Relaxed surfaces of NbTa3Si2 (Cmmm)

Miller indices refer to the conventional cell with roughly a = 5.0 Å, b = 8.7 Å, c = 8.7 Å. A slab's termination, or an adsorbate's site, needn't be the most stable one. Unless it was free, the lattice is the bulk crystal's, which may come from another functional.

A (110) slab (6 Nb, 12 Si and 18 Ta atoms), relaxed in PBEsol with the first 12 atoms held:
36
Lattice="5.0213 0 0 0 8.6814 0 0 0 27.2364" pbc="T T F"
Ta 2.493 4.341 11.815
Ta 1.27 1.425 12.527
Si 3.78 2.167 12.527
Si 3.78 6.514 12.527
Ta 1.27 7.257 12.527
Ta 0.046 4.341 13.239
Nb 3.763 0 13.997
Si 0.029 2.167 14.709
Ta 2.539 2.934 14.709
Ta 2.539 5.747 14.709
Si 0.029 6.514 14.709
Nb 1.315 0 15.421
Ta 4.996 4.341 7.893
Si 1.33 2.141 7.955
Si 1.33 6.541 7.955
Ta 3.882 1.405 8.321
Ta 3.882 7.277 8.321
Ta 2.501 4.341 8.887
Nb 1.24 0 9.484
Si 2.497 2.148 10.343
Ta 0.013 2.909 10.327
Ta 0.013 5.772 10.327
Si 2.497 6.533 10.343
Nb 3.843 0 11.049
Ta 4.996 4.341 16.178
Ta 3.802 1.441 16.912
Si 1.319 2.177 16.893
Si 1.319 6.504 16.893
Ta 3.802 7.241 16.912
Ta 2.572 4.341 17.721
Nb 1.298 0 18.397
Ta 4.949 2.963 18.895
Ta 4.949 5.718 18.895
Nb 3.842 0 19.326
Si 2.479 2.223 19.274
Si 2.479 6.458 19.274

A (110) slab (12 Nb, 24 Si and 36 Ta atoms), relaxed in PBEsol with the first 26 atoms held:
72
Lattice="8.6814 0 0 0 10.0426 0 0 0 27.995" pbc="T T F"
Nb 0 1.258 11.815
Nb 0 6.279 11.815
Ta 2.934 2.482 12.527
Ta 5.747 2.482 12.527
Si 2.167 4.993 12.527
Si 6.514 4.993 12.527
Ta 2.934 7.503 12.527
Ta 5.747 7.503 12.527
Si 2.167 10.014 12.527
Si 6.514 10.014 12.527
Nb 0 3.706 13.239
Nb 0 8.727 13.239
Ta 4.341 5.01 13.998
Ta 4.341 10.031 13.998
Ta 1.425 1.212 14.709
Ta 7.257 1.212 14.709
Si 2.167 3.723 14.709
Si 6.514 3.723 14.709
Ta 1.425 6.234 14.709
Ta 7.257 6.234 14.709
Si 2.167 8.744 14.709
Si 6.514 8.744 14.709
Ta 4.341 2.436 15.421
Ta 4.341 7.457 15.421
Nb 0 3.74 16.18
Nb 0 8.761 16.18
Nb 0 8.809 7.904
Si 2.208 7.429 7.966
Si 6.474 7.429 7.966
Si 2.187 2.412 8.075
Si 6.495 2.412 8.075
Ta 2.974 9.911 8.348
Ta 5.707 9.911 8.348
Ta 2.993 4.905 8.378
Ta 5.688 4.905 8.378
Nb 0 1.252 8.923
Nb 0 6.228 8.921
Ta 4.341 2.497 9.537
Ta 4.341 7.515 9.495
Ta 1.434 3.77 10.332
Ta 7.247 3.77 10.332
Ta 1.442 8.774 10.309
Ta 7.24 8.774 10.309
Si 2.18 1.272 10.35
Si 6.501 1.272 10.35
Si 2.18 6.288 10.359
Si 6.502 6.288 10.359
Ta 4.341 4.926 11.067
Ta 4.341 9.95 11.062
Si 2.155 2.447 16.887
Si 6.527 2.447 16.887
Ta 2.913 4.985 16.906
Ta 5.768 4.985 16.906
Si 2.135 7.463 16.925
Si 6.546 7.463 16.925
Ta 2.916 9.997 16.899
Ta 5.765 9.997 16.899
Nb 0 1.145 17.617
Nb 0 6.16 17.766
Ta 4.341 2.455 18.308
Ta 4.341 7.425 18.342
Ta 1.422 3.755 18.969
Ta 7.259 3.755 18.969
Ta 1.407 8.851 18.996
Ta 7.275 8.851 18.996
Si 2.229 1.287 19.239
Si 6.453 1.287 19.239
Si 2.135 6.246 19.286
Si 6.546 6.246 19.286
Ta 4.341 4.902 19.37
Ta 4.341 9.877 19.362
Nb 0 0.965 20.285

A (001) slab (4 Nb, 8 Si and 12 Ta atoms), relaxed in PBEsol with the first 12 atoms held:
24
Lattice="5.0213 0 0 -2.4819 4.365 0 0 0 30.8381" pbc="T T F"
Ta 2.493 1.471 11.791
Ta 0.046 2.894 11.791
Ta 0 0 13.197
Si 2.511 0 13.964
Si -1.241 2.183 13.964
Ta 1.27 2.183 14.707
Nb 3.797 0.712 16.131
Nb -1.258 3.653 16.131
Ta 1.27 2.183 17.556
Si 2.511 0 18.299
Si -1.241 2.183 18.299
Ta 0 0 19.065
Nb 3.859 0.676 7.604
Nb -1.319 3.689 7.604
Ta 1.27 2.183 8.699
Si 2.511 0 9.635
Si -1.241 2.183 9.635
Ta 0 0 10.391
Ta 2.499 1.467 20.508
Ta 0.04 2.898 20.508
Ta 0 0 21.798
Si 2.511 0 22.811
Si -1.241 2.183 22.811
Ta 1.27 2.183 23.032

A (111) slab (6 Nb, 12 Si and 18 Ta atoms), relaxed in PBEsol:
36
Lattice="5.0213 0 0 2.4819 9.717 0 0 0 25.3273" pbc="T T F"
Si 5.023 3.856 7.613
Si 3.743 8.682 7.607
Nb 1.341 1.534 7.667
Ta 5.131 6.414 7.684
Ta 2.527 4.582 8.218
Ta 6.265 9.414 8.204
Ta 3.786 2.223 9.349
Ta 2.51 7.071 9.361
Si 1.259 2.953 9.75
Si 5.005 7.817 9.774
Nb 1.223 0.33 10.033
Ta 4.983 5.183 10.064
Ta 2.564 4.543 11.369
Nb 6.322 9.4 11.367
Si 2.526 1.926 11.653
Si 6.276 6.791 11.673
Ta 5.034 2.619 12.032
Ta 3.76 7.46 12.039
Ta 1.261 0.296 13.289
Ta 5.008 5.137 13.296
Si 3.767 0.965 13.654
Si 2.495 5.83 13.674
Ta 2.458 3.213 13.959
Nb 6.202 8.074 13.961
Ta 5.06 2.573 15.263
Nb 3.798 7.426 15.294
Si 3.762 4.803 15.577
Si 2.498 9.656 15.553
Ta 2.512 0.685 15.966
Ta 6.257 5.534 15.979
Ta 2.495 3.175 17.11
Ta 6.259 8.059 17.124
Ta 4.911 1.343 17.644
Si 5.019 3.9 17.714
Nb 3.68 6.222 17.661
Si 3.76 8.792 17.721

A (010) slab (6 Nb, 12 Si and 18 Ta atoms), relaxed in PBEsol with the first 12 atoms held:
36
Lattice="5.0499 0 0 0 8.6814 0 0 0 26.505" pbc="T T F"
Nb 2.525 0 11.79
Ta 0 4.341 11.79
Si 1.262 2.167 12.545
Si 3.787 2.167 12.545
Si 1.262 6.514 12.545
Si 3.787 6.514 12.545
Nb 0 0 13.299
Ta 2.525 4.341 13.299
Ta 2.525 1.425 14.715
Ta 0 2.934 14.715
Ta 0 5.747 14.715
Ta 2.525 7.257 14.715
Nb 0 0 7.777
Ta 2.525 4.341 7.79
Si 1.262 2.172 8.07
Si 3.788 2.172 8.07
Si 1.262 6.51 8.07
Si 3.788 6.51 8.07
Ta 0 4.341 9.048
Nb 2.525 0 9.062
Ta 0 1.429 10.341
Ta 2.525 2.928 10.345
Ta 2.525 5.753 10.345
Ta 0 7.253 10.341
Nb 0 0 16.136
Ta 2.525 4.341 16.135
Si 1.264 2.166 16.865
Si 3.786 2.166 16.865
Si 1.264 6.515 16.865
Si 3.786 6.515 16.865
Ta 0 4.341 17.833
Nb 2.525 0 17.851
Ta 0 1.41 18.914
Ta 2.525 2.958 18.908
Ta 2.525 5.723 18.908
Ta 0 7.272 18.914

A (112) slab (8 Nb, 16 Si and 24 Ta atoms), relaxed in PBEsol:
48
Lattice="5.0213 0 0 -0.0574 12.3118 0 0 0 27.2159" pbc="T T F"
Si 4.909 10.803 7.369
Ta 0.105 0.928 8.159
Ta 2.477 11.319 8.183
Ta 3.672 8.749 8.573
Nb 1.134 6.59 8.728
Si 1.151 9.18 8.724
Si 3.736 3.146 8.822
Ta 1.219 3.665 9.539
Nb 3.743 5.672 9.518
Ta 2.481 1.056 9.945
Ta 4.945 11.247 10.033
Si 4.979 1.589 10.578
Si 2.457 7.725 10.559
Ta -0.024 8.313 11.047
Ta 2.445 10.284 10.963
Ta 1.239 5.608 11.521
Nb 3.725 3.634 11.552
Si 1.245 0.022 12.055
Si 3.75 6.202 12.065
Ta 3.753 0.537 12.623
Nb 1.294 2.604 12.578
Ta 2.418 8.207 13.107
Ta 4.946 10.238 13.078
Si -0.015 4.629 13.627
Si 2.44 10.778 13.589
Ta 2.5 5.169 14.138
Ta 0.006 7.2 14.109
Nb 1.188 0.491 14.638
Ta 3.75 2.558 14.593
Si 1.237 3.073 15.161
Si 3.696 9.205 15.151
Ta 1.186 9.799 15.695
Nb 3.721 11.773 15.664
Ta 2.448 7.094 16.169
Ta -0.021 5.123 16.253
Si 2.524 1.506 16.637
Si -0.033 7.681 16.657
Ta 2.501 4.16 17.183
Ta 0.001 2.039 17.271
Nb 3.703 9.735 17.697
Ta 1.206 11.742 17.676
Si 3.709 12.261 18.394
Si 1.274 6.227 18.492
Nb 1.291 8.817 18.488
Ta 3.774 6.658 18.643
Ta 4.968 4.088 19.033
Ta 2.377 2.167 19.057
Si 2.537 4.604 19.847

A (131) slab (10 Nb, 20 Si and 30 Ta atoms), relaxed in PBEsol:
60
Lattice="8.7302 0 0 4.3486 9.0372 0 0 0 25.7546" pbc="T T F"
Si 4.271 3.487 7.363
Si 10.806 7.994 7.367
Ta 8.773 4.291 7.911
Ta 6.589 8.789 7.896
Nb 8.003 1.059 8.126
Ta 5.808 5.577 8.141
Nb 4.995 0.978 8.162
Ta 2.829 5.494 8.194
Si 6.491 3.12 8.369
Si 4.305 7.648 8.36
Ta 2.165 2.471 8.48
Ta 8.708 6.967 8.493
Si 8.704 2.745 9.901
Si 6.517 7.275 9.908
Ta 4.396 3.514 10.056
Ta 10.94 8.022 10.052
Nb 3.678 0.336 10.448
Nb 0.661 0.263 10.451
Ta 7.202 4.785 10.456
Ta 10.204 4.849 10.461
Ta 6.508 1.722 10.803
Ta 4.319 6.228 10.796
Si 2.171 2.401 11.073
Si 8.71 6.928 11.082
Si 4.371 2.098 12.293
Si 10.91 6.624 12.296
Ta 8.716 2.829 12.496
Ta 6.52 7.33 12.494
Ta 5.851 4.182 12.839
Nb 12.397 8.7 12.834
Ta 2.879 4.158 12.915
Nb 9.412 8.677 12.92
Ta 2.211 1.009 13.261
Ta 8.744 5.511 13.259
Si 6.55 1.716 13.459
Si 4.359 6.241 13.462
Si 8.751 1.411 14.672
Si 6.559 5.939 14.682
Ta 4.411 2.111 14.958
Ta 10.952 6.618 14.951
Ta 7.256 3.491 15.294
Ta 10.258 3.555 15.298
Nb 5.052 8.004 15.307
Nb 8.07 8.077 15.303
Ta 6.521 0.318 15.702
Ta 4.334 4.826 15.698
Si 2.213 1.065 15.847
Si 8.757 5.595 15.854
Ta 8.753 1.373 17.261
Ta 6.566 5.869 17.275
Si 4.425 0.692 17.395
Si 10.969 5.22 17.386
Ta 2.922 2.763 17.614
Ta 5.902 2.846 17.561
Nb 9.458 7.281 17.628
Nb 3.736 7.361 17.592
Ta 8.687 4.049 17.843
Ta 6.49 8.588 17.859
Si 6.655 0.346 18.387
Si 4.459 4.853 18.392

A (113) slab (10 Nb, 20 Si and 30 Ta atoms), relaxed in PBEsol:
60
Lattice="5.0213 0 0 2.4245 15.7114 0 0 0 25.7586" pbc="T T F"
Si 1.232 0.69 7.371
Si 2.438 8.53 7.365
Nb 3.666 4.129 7.879
Ta 4.881 11.976 7.917
Ta 2.425 14.082 8.138
Ta 3.809 1.066 8.193
Ta 1.2 6.266 8.158
Ta 5.011 8.942 8.186
Si 4.926 14.532 8.332
Si 3.704 6.679 8.384
Nb 1.255 3.051 8.483
Ta 2.421 10.864 8.492
Si 4.999 4.858 9.898
Si 6.231 12.715 9.914
Nb 1.256 0.536 10.051
Ta 2.451 8.403 10.059
Ta 3.745 13.176 10.448
Ta 3.778 2.597 10.453
Ta 2.515 5.327 10.476
Ta 4.997 10.438 10.451
Ta 4.986 7.28 10.807
Nb 6.206 15.144 10.793
Si 1.259 3.029 11.07
Si 2.477 10.891 11.084
Si 2.502 1.187 12.288
Si 3.712 9.044 12.302
Ta 4.96 4.821 12.499
Nb 6.168 12.677 12.499
Ta 2.484 6.802 12.842
Ta 3.7 14.663 12.847
Ta 5.019 1.634 12.916
Ta 6.228 9.484 12.912
Ta 2.544 3.614 13.26
Nb 3.76 11.47 13.259
Si 5.001 7.248 13.471
Si 6.216 15.102 13.457
Si 1.223 5.406 14.689
Si 2.429 13.256 14.675
Ta 2.517 1.155 14.951
Nb 3.722 9.002 14.965
Ta 4.988 3.108 15.283
Ta 3.725 5.838 15.306
Ta 6.183 10.97 15.311
Ta 4.931 13.708 15.308
Ta 0.031 0.032 15.699
Nb 1.226 7.899 15.708
Si 3.697 11.431 15.845
Si 2.504 3.578 15.861
Nb 1.227 5.384 17.275
Ta 2.485 13.282 17.267
Si 3.799 1.756 17.374
Si 5.002 9.615 17.426
Ta 1.282 2.169 17.601
Ta 3.695 7.369 17.565
Ta 2.481 10.065 17.62
Ta 4.917 15.204 17.573
Ta 5.046 12.171 17.842
Nb 3.837 4.306 17.879
Si 1.25 7.745 18.388
Si 2.469 15.617 18.393

A (130) slab (10 Nb, 20 Si and 30 Ta atoms), relaxed in PBEsol with the first 24 atoms held:
60
Lattice="8.6814 0 0 0 8.7302 0 0 0 26.2513" pbc="T T F"
Nb 0 0.704 11.216
Si 2.167 2.174 11.243
Si 6.514 2.174 11.243
Ta 1.425 6.539 11.243
Ta 7.257 6.539 11.243
Nb 0 3.645 11.27
Ta 4.341 1.454 12.525
Ta 2.934 4.349 12.498
Ta 5.747 4.349 12.498
Ta 4.341 7.243 12.471
Si 2.167 8.714 12.498
Si 6.514 8.714 12.498
Nb 0 5.053 13.727
Ta 1.425 2.158 13.753
Ta 7.257 2.158 13.753
Si 2.167 6.523 13.753
Si 6.514 6.523 13.753
Nb 0 7.993 13.78
Ta 4.341 2.862 14.982
Si 2.167 4.332 15.009
Si 6.514 4.332 15.009
Ta 4.341 5.803 15.036
Ta 2.934 8.697 15.009
Ta 5.747 8.697 15.009
Si 2.179 0.084 7.393
Si 6.503 0.084 7.393
Ta 4.341 1.504 7.626
Ta 3.068 4.27 7.664
Ta 5.613 4.27 7.664
Ta 4.341 7.31 7.652
Si 2.047 6.563 8.523
Si 6.635 6.563 8.523
Ta 1.497 2.186 8.749
Ta 7.185 2.186 8.749
Nb 0 4.935 8.725
Nb 0 8.191 8.863
Ta 4.341 2.85 9.988
Si 2.177 4.391 10.019
Si 6.505 4.391 10.019
Ta 4.341 5.883 10.014
Ta 2.948 8.669 9.979
Ta 5.733 8.669 9.979
Nb 0 0.616 16.246
Si 2.152 2.117 16.234
Si 6.53 2.117 16.234
Nb 0 3.663 16.269
Ta 1.409 6.567 16.276
Ta 7.272 6.567 16.276
Ta 4.341 7.082 17.405
Ta 4.341 1.567 17.515
Ta 2.864 4.324 17.49
Ta 5.817 4.324 17.49
Si 2.285 8.682 17.732
Si 6.396 8.682 17.732
Ta 1.279 2.238 18.598
Ta 7.402 2.238 18.598
Nb 0 7.938 18.615
Nb 0 4.997 18.652
Si 2.167 6.415 18.854
Si 6.515 6.415 18.854

A (201) slab (10 Nb, 20 Si and 30 Ta atoms), relaxed in PBEsol with the first 21 atoms held:
60
Lattice="8.6805 0 0 4.3403 9.0412 0 0 0 26.81" pbc="T T F"
Nb 7.265 8.336 11.48
Nb 10.096 8.336 11.48
Ta 8.681 0.663 11.877
Si 6.51 5.902 12.087
Si 10.851 5.902 12.087
Ta 4.34 2.112 12.299
Ta 7.265 3.463 12.692
Ta 10.096 3.463 12.692
Ta 4.34 4.814 13.085
Si 2.17 1.023 13.297
Si 6.51 1.023 13.297
Ta 8.681 6.263 13.506
Nb 5.756 7.631 13.904
Nb 11.605 7.631 13.904
Ta 8.681 8.999 14.302
Si 6.51 5.197 14.511
Si 10.851 5.197 14.511
Ta 8.681 1.407 14.723
Ta 2.924 2.758 15.116
Ta 5.756 2.758 15.116
Ta 8.681 4.108 15.509
Ta 4.34 3.743 7.859
Ta 7.267 4.854 8.044
Ta 10.094 4.854 8.044
Si 2.175 2.371 8.275
Si 6.506 2.371 8.275
Ta 4.34 6.266 8.352
Ta 8.681 7.569 8.773
Nb 5.735 9.004 9.131
Nb 11.626 9.004 9.131
Ta 4.34 1.313 9.444
Ta 8.681 2.778 9.735
Si 6.503 6.62 9.671
Si 10.858 6.62 9.671
Ta 2.906 4.147 10.282
Ta 5.774 4.147 10.282
Ta 8.681 5.48 10.689
Si 2.16 1.732 10.839
Si 6.52 1.732 10.839
Ta 4.34 6.974 11.11
Si 2.156 0.315 15.743
Si 6.525 0.315 15.743
Ta 4.34 5.599 15.92
Nb 7.242 6.953 16.346
Nb 10.119 6.953 16.346
Si 2.18 4.503 16.912
Si 6.501 4.503 16.912
Ta 4.34 8.353 16.863
Ta 4.34 0.715 17.131
Ta 1.421 2.092 17.49
Ta 7.259 2.092 17.49
Ta 4.34 3.463 17.919
Ta 8.681 4.751 18.304
Si 6.504 8.747 18.339
Si 10.857 8.747 18.339
Nb 5.7 6.284 18.586
Nb 11.661 6.284 18.586
Ta 8.681 7.428 18.715
Si 2.198 3.866 19.281
Si 6.483 3.866 19.281

A (100) slab (10 Nb, 20 Si and 30 Ta atoms), relaxed in PBEsol:
60
Lattice="8.6805 0 0 0 8.6814 0 0 0 27.5248" pbc="T T F"
Si 6.503 2.177 7.567
Si 2.178 6.504 7.567
Nb 5.719 0.009 8.79
Ta 8.669 1.399 8.798
Ta 4.354 2.972 8.827
Ta 7.292 4.329 8.819
Ta 1.388 4.352 8.819
Ta 4.326 5.71 8.827
Ta 0.012 7.282 8.798
Nb 2.962 8.673 8.79
Si 2.169 2.166 9.914
Si 6.512 6.516 9.914
Si 6.51 2.159 9.984
Si 2.17 6.523 9.984
Nb 1.431 0.006 11.23
Ta 4.335 1.437 11.233
Ta 0.001 2.915 11.234
Ta 2.909 4.341 11.239
Ta 5.772 4.341 11.239
Ta 8.679 5.766 11.234
Ta 4.345 7.245 11.233
Nb 7.249 8.676 11.23
Si 2.17 2.167 12.493
Si 6.51 2.164 12.505
Si 2.171 6.517 12.505
Si 6.511 6.514 12.493
Nb 2.935 0.003 13.762
Ta 0.002 1.414 13.762
Ta 4.339 2.941 13.762
Ta 1.405 4.34 13.762
Ta 7.275 4.341 13.762
Ta 4.342 5.74 13.762
Ta 8.678 7.268 13.762
Nb 5.746 8.678 13.762
Si 2.17 2.167 15.031
Si 6.51 2.164 15.02
Si 2.171 6.517 15.02
Si 6.511 6.514 15.031
Nb 1.431 0.006 16.295
Ta 4.335 1.437 16.292
Ta 0.001 2.915 16.29
Ta 2.909 4.341 16.286
Ta 5.772 4.341 16.286
Ta 8.679 5.766 16.29
Ta 4.345 7.245 16.292
Nb 7.249 8.676 16.295
Si 6.51 2.159 17.541
Si 2.17 6.523 17.541
Si 2.169 2.166 17.611
Si 6.512 6.516 17.611
Nb 5.719 0.009 18.735
Ta 8.669 1.399 18.726
Ta 4.354 2.972 18.698
Ta 7.292 4.329 18.705
Ta 1.388 4.352 18.705
Ta 4.326 5.71 18.698
Ta 0.012 7.282 18.726
Nb 2.962 8.673 18.735
Si 6.503 2.177 19.958
Si 2.178 6.504 19.958

A (130) slab (20 Nb, 40 Si and 60 Ta atoms), relaxed in PBEsol:
120
Lattice="8.7302 0 0 0 17.3628 0 0 0 27.5067" pbc="T T F"
Si 0.122 2.161 7.421
Si 0.122 6.521 7.421
Ta 4.302 3.084 7.713
Ta 1.521 4.341 7.687
Ta 7.357 4.341 7.656
Ta 4.302 5.598 7.713
Si 6.599 2.087 8.543
Si 6.599 6.594 8.543
Si 6.61 10.821 8.619
Si 6.61 15.223 8.619
Nb 5.05 0.055 8.817
Ta 2.21 1.498 8.8
Ta 2.21 7.184 8.8
Nb 5.05 8.627 8.817
Nb 8.108 8.698 8.841
Nb 8.108 17.346 8.841
Ta 2.065 9.983 8.899
Ta 2.065 16.061 8.899
Si 4.357 10.953 9.681
Si 4.357 15.092 9.681
Ta 2.784 13.022 9.946
Ta 8.7 2.932 10.011
Ta 5.923 4.341 10.042
Ta 8.7 5.75 10.011
Ta 8.702 11.558 9.973
Ta 5.946 13.022 10.029
Ta 8.702 14.487 9.973
Si 4.411 2.192 10.075
Ta 2.862 4.341 10.054
Si 4.411 6.49 10.075
Ta 6.582 1.415 11.232
Ta 6.582 7.267 11.232
Nb 0.677 8.684 11.216
Nb 3.681 8.77 11.242
Ta 6.462 10.085 11.19
Si 2.168 10.873 11.239
Si 2.168 15.171 11.239
Ta 6.462 15.959 11.19
Nb 3.681 17.274 11.242
Nb 0.677 17.36 11.216
Si 2.189 2.146 11.307
Si 2.189 6.535 11.307
Ta 4.367 11.615 12.411
Ta 7.221 13.022 12.42
Ta 4.367 14.429 12.411
Si 8.722 2.18 12.546
Ta 7.239 4.341 12.507
Si 8.722 6.502 12.546
Si 8.684 10.842 12.464
Ta 1.439 13.022 12.511
Si 8.684 15.203 12.464
Ta 4.363 2.948 12.558
Ta 1.459 4.341 12.585
Ta 4.363 5.733 12.558
Nb 5.036 0.005 13.703
Nb 5.036 8.677 13.703
Ta 2.156 10.1 13.707
Si 6.508 10.832 13.723
Si 6.508 15.212 13.723
Ta 2.156 15.944 13.707
Ta 2.16 1.419 13.8
Si 6.538 2.15 13.783
Si 6.538 6.531 13.783
Ta 2.16 7.263 13.8
Nb 8.01 8.686 13.804
Nb 8.01 17.358 13.804
Ta 8.683 11.629 14.949
Ta 2.857 13.022 14.921
Ta 8.683 14.415 14.949
Si 4.362 2.16 15.042
Ta 2.876 4.341 14.996
Si 4.362 6.521 15.042
Si 4.323 10.861 14.961
Ta 5.807 13.022 15
Si 4.323 15.183 14.961
Ta 8.679 2.934 15.095
Ta 5.824 4.341 15.087
Ta 8.679 5.748 15.095
Si 2.126 10.828 16.2
Si 2.126 15.217 16.2
Nb 3.638 0.003 16.29
Nb 0.635 0.089 16.264
Ta 6.584 1.404 16.316
Si 2.147 2.192 16.268
Si 2.147 6.489 16.268
Ta 6.584 7.278 16.316
Nb 0.635 8.592 16.264
Nb 3.638 8.679 16.29
Ta 6.464 10.096 16.275
Ta 6.464 15.948 16.275
Si 8.635 10.873 17.432
Si 8.635 15.171 17.432
Ta 4.343 2.876 17.534
Ta 7.1 4.341 17.478
Ta 4.343 5.805 17.534
Ta 4.346 11.613 17.495
Ta 1.454 13.022 17.452
Ta 7.123 13.022 17.465
Ta 4.346 14.431 17.495
Ta 1.532 4.341 17.561
Si 8.689 2.271 17.826
Si 8.689 6.41 17.826
Ta 2.25 1.302 18.608
Ta 2.25 7.379 18.608
Nb 4.937 0.017 18.666
Nb 4.937 8.665 18.666
Nb 7.996 8.736 18.69
Ta 2.106 10.179 18.706
Ta 2.106 15.865 18.706
Nb 7.996 17.308 18.69
Si 6.435 2.139 18.887
Si 6.435 6.542 18.887
Si 6.447 10.769 18.964
Si 6.447 15.276 18.964
Ta 0.014 11.765 19.794
Ta 2.795 13.022 19.819
Ta 0.014 14.279 19.794
Ta 5.689 13.022 19.85
Si 4.193 10.842 20.086
Si 4.193 15.202 20.086
